Relaxed structures from a DFT study of B on Si's site in Si (Fd-3m)

They can include metastable forms, forms that only their symmetry keeps from distorting, and reference structures, such as a clean host or a free molecule. Many lattices were held, and may come from another functional. Learned potentials proposed many of the starting structures, and made any amorphous part.

A supercell with the defect (1 B and 63 Si atoms, charge -1), relaxed in r2SCAN:
64
Lattice="10.8884 0 0 0 0 10.8885 0 -10.8885 0" pbc="T T T"
Si 5.972 -10.36 0.538
Si 3.559 -1.885 0.525
Si 0.688 -10.209 0.682
Si 3.401 -7.497 0.683
Si 8.826 -7.507 0.679
Si 6.124 -4.756 0.682
Si 0.702 -4.742 0.67
Si 8.836 -2.043 0.683
Si 4.779 -8.892 1.995
Si 10.207 -8.849 2.041
Si 2.046 -6.12 2.037
Si 7.483 -6.126 2.041
Si 4.753 -3.351 1.99
Si 10.213 -3.399 2.037
Si 2.093 -0.691 1.99
Si 7.441 -0.666 1.995
Si 3.402 -10.208 3.395
Si 8.825 -10.213 3.387
Si 0.681 -7.486 3.403
Si 6.119 -7.508 3.387
Si 8.847 -4.763 3.404
Si 3.412 -4.743 3.382
Si 0.701 -2.032 3.382
Si 6.125 -2.042 3.394
Si 7.48 -8.852 4.767
Si 2.044 -8.85 4.766
Si 4.763 -6.125 4.763
Si 10.208 -6.125 4.765
Si 2.045 -3.399 4.759
Si 7.483 -3.4 4.766
Si 4.764 -0.68 4.763
Si 10.208 -0.681 4.763
Si 0.697 -10.215 6.147
Si 6.12 -10.213 6.142
Si 3.406 -7.507 6.146
Si 8.844 -7.489 6.129
Si 0.68 -4.764 6.126
Si 6.118 -4.747 6.147
Si 3.4 -2.044 6.134
Si 8.826 -2.038 6.146
Si 4.742 -8.895 7.535
Si 10.207 -8.853 7.492
Si 2.043 -6.127 7.489
Si 7.48 -6.126 7.492
Si 4.775 -3.356 7.531
Si 10.205 -3.402 7.489
Si 2.088 -0.669 7.531
Si 7.438 -0.702 7.535
Si 3.401 -4.757 8.847
Si 0.687 -2.044 8.847
Si 8.83 -10.211 8.852
Si 0.697 -7.508 8.855
Si 6.122 -7.502 8.851
Si 8.825 -4.747 8.855
Si 3.545 -10.362 9.001
Si 5.97 -1.899 9.001
Si 2.088 -8.893 10.195
Si 7.439 -8.894 10.23
Si 4.764 -6.125 10.207
Si 10.208 -6.125 10.21
Si 2.094 -3.35 10.216
Si 7.439 -3.356 10.195
B 4.773 -0.672 10.2
Si 10.208 -0.68 10.208

A supercell with the defect (1 B and 63 Si atoms, charge -1), relaxed in HSE06:
64
Lattice="10.8884 0 0 0 0 10.8885 0 -10.8885 0" pbc="T T T"
Si 5.971 -10.362 0.537
Si 3.561 -1.884 0.523
Si 0.688 -10.209 0.683
Si 3.401 -7.497 0.683
Si 8.826 -7.507 0.679
Si 6.124 -4.756 0.683
Si 0.702 -4.742 0.671
Si 8.835 -2.043 0.683
Si 4.779 -8.893 1.994
Si 10.207 -8.849 2.041
Si 2.046 -6.12 2.037
Si 7.484 -6.126 2.04
Si 4.753 -3.351 1.989
Si 10.212 -3.398 2.037
Si 2.093 -0.692 1.989
Si 7.44 -0.665 1.994
Si 3.401 -10.208 3.395
Si 8.825 -10.214 3.387
Si 0.681 -7.486 3.404
Si 6.119 -7.508 3.387
Si 8.846 -4.763 3.404
Si 3.412 -4.744 3.382
Si 0.7 -2.032 3.382
Si 6.125 -2.043 3.395
Si 7.481 -8.852 4.767
Si 2.044 -8.85 4.766
Si 4.764 -6.125 4.763
Si 10.208 -6.125 4.764
Si 2.045 -3.399 4.758
Si 7.483 -3.4 4.766
Si 4.764 -0.68 4.763
Si 10.208 -0.681 4.763
Si 0.698 -10.216 6.148
Si 6.12 -10.213 6.142
Si 3.407 -7.507 6.146
Si 8.844 -7.489 6.129
Si 0.68 -4.764 6.126
Si 6.117 -4.747 6.148
Si 3.4 -2.044 6.135
Si 8.826 -2.038 6.146
Si 4.742 -8.895 7.535
Si 10.207 -8.852 7.492
Si 2.043 -6.127 7.489
Si 7.481 -6.125 7.492
Si 4.775 -3.355 7.532
Si 10.206 -3.401 7.489
Si 2.089 -0.669 7.532
Si 7.437 -0.702 7.535
Si 3.4 -4.757 8.847
Si 0.687 -2.044 8.847
Si 8.83 -10.211 8.852
Si 0.697 -7.508 8.855
Si 6.121 -7.503 8.852
Si 8.825 -4.747 8.855
Si 3.546 -10.363 9.002
Si 5.969 -1.898 9.002
Si 2.089 -8.894 10.195
Si 7.438 -8.895 10.23
Si 4.764 -6.125 10.207
Si 10.208 -6.124 10.209
Si 7.439 -3.355 10.195
Si 2.094 -3.35 10.217
B 4.773 -0.671 10.199
Si 10.208 -0.68 10.207

A supercell with the defect (1 B and 63 Si atoms, charge -1), relaxed in PBEsol:
64
Lattice="10.8884 0 0 0 0 10.8885 0 -10.8885 0" pbc="T T T"
Si 5.965 -10.368 0.534
Si 3.569 -1.876 0.514
Si 0.688 -10.209 0.682
Si 3.401 -7.498 0.683
Si 8.825 -7.508 0.679
Si 6.124 -4.756 0.682
Si 0.704 -4.741 0.668
Si 8.835 -2.043 0.683
Si 4.781 -8.895 1.993
Si 10.207 -8.85 2.041
Si 2.046 -6.12 2.037
Si 7.483 -6.126 2.041
Si 10.213 -3.399 2.037
Si 4.751 -3.347 1.985
Si 2.098 -0.693 1.985
Si 7.438 -0.664 1.993
Si 3.401 -10.208 3.394
Si 8.824 -10.213 3.387
Si 0.681 -7.486 3.403
Si 6.119 -7.509 3.387
Si 8.847 -4.763 3.403
Si 3.414 -4.742 3.38
Si 0.703 -2.03 3.379
Si 6.125 -2.043 3.394
Si 2.043 -8.85 4.766
Si 7.48 -8.853 4.769
Si 4.763 -6.124 4.763
Si 10.207 -6.126 4.764
Si 2.045 -3.399 4.758
Si 7.482 -3.401 4.766
Si 4.764 -0.68 4.763
Si 10.209 -0.681 4.763
Si 0.698 -10.216 6.149
Si 6.119 -10.214 6.144
Si 3.407 -7.508 6.147
Si 8.844 -7.489 6.129
Si 0.68 -4.764 6.125
Si 6.117 -4.746 6.149
Si 3.4 -2.044 6.135
Si 8.825 -2.037 6.147
Si 4.738 -8.898 7.538
Si 10.206 -8.853 7.493
Si 2.042 -6.127 7.489
Si 7.479 -6.126 7.493
Si 4.777 -3.352 7.534
Si 10.205 -3.402 7.489
Si 2.092 -0.667 7.535
Si 7.435 -0.706 7.538
Si 3.401 -4.756 8.846
Si 0.688 -2.044 8.846
Si 8.828 -10.211 8.852
Si 0.698 -7.509 8.855
Si 6.121 -7.505 8.852
Si 8.824 -4.747 8.855
Si 3.55 -10.368 9.008
Si 5.965 -1.894 9.008
Si 2.091 -8.896 10.194
Si 7.435 -8.898 10.236
Si 4.764 -6.125 10.207
Si 10.208 -6.125 10.21
Si 7.437 -3.353 10.194
Si 2.098 -3.347 10.218
B 4.776 -0.669 10.197
Si 10.208 -0.68 10.207

A supercell with the defect (1 B and 63 Si atoms, charge -1), relaxed in RPBE:
64
Lattice="10.8884 0 0 0 0 10.8885 0 -10.8885 0" pbc="T T T"
Si 5.969 -10.364 0.536
Si 3.565 -1.879 0.519
Si 0.688 -10.208 0.682
Si 3.402 -7.497 0.683
Si 8.826 -7.507 0.679
Si 6.124 -4.756 0.682
Si 0.703 -4.741 0.669
Si 8.835 -2.043 0.683
Si 4.78 -8.893 1.994
Si 10.207 -8.849 2.041
Si 2.046 -6.12 2.037
Si 7.483 -6.126 2.041
Si 10.213 -3.399 2.037
Si 4.751 -3.349 1.988
Si 2.095 -0.693 1.988
Si 7.439 -0.664 1.994
Si 3.402 -10.208 3.394
Si 8.825 -10.213 3.387
Si 0.682 -7.486 3.403
Si 6.12 -7.508 3.387
Si 8.847 -4.763 3.403
Si 3.414 -4.743 3.381
Si 0.702 -2.031 3.381
Si 6.125 -2.043 3.394
Si 2.044 -8.85 4.766
Si 7.48 -8.853 4.768
Si 4.763 -6.125 4.763
Si 10.207 -6.125 4.764
Si 2.045 -3.4 4.758
Si 7.483 -3.401 4.766
Si 4.764 -0.681 4.763
Si 10.208 -0.681 4.764
Si 0.698 -10.216 6.148
Si 6.12 -10.213 6.143
Si 3.407 -7.507 6.146
Si 8.844 -7.489 6.129
Si 0.681 -4.764 6.125
Si 6.117 -4.747 6.148
Si 3.4 -2.044 6.134
Si 8.826 -2.037 6.146
Si 4.739 -8.897 7.537
Si 10.206 -8.853 7.493
Si 2.042 -6.128 7.489
Si 7.48 -6.126 7.493
Si 4.776 -3.355 7.533
Si 10.205 -3.402 7.489
Si 2.089 -0.668 7.533
Si 7.436 -0.706 7.536
Si 3.4 -4.757 8.847
Si 0.688 -2.044 8.847
Si 8.829 -10.212 8.852
Si 0.697 -7.508 8.855
Si 6.121 -7.504 8.852
Si 8.824 -4.747 8.855
Si 3.547 -10.365 9.004
Si 5.967 -1.897 9.004
Si 2.09 -8.894 10.194
Si 7.437 -8.896 10.234
Si 4.764 -6.125 10.208
Si 10.208 -6.125 10.21
Si 7.438 -3.355 10.194
Si 2.096 -3.348 10.218
B 4.775 -0.67 10.198
Si 10.208 -0.68 10.208
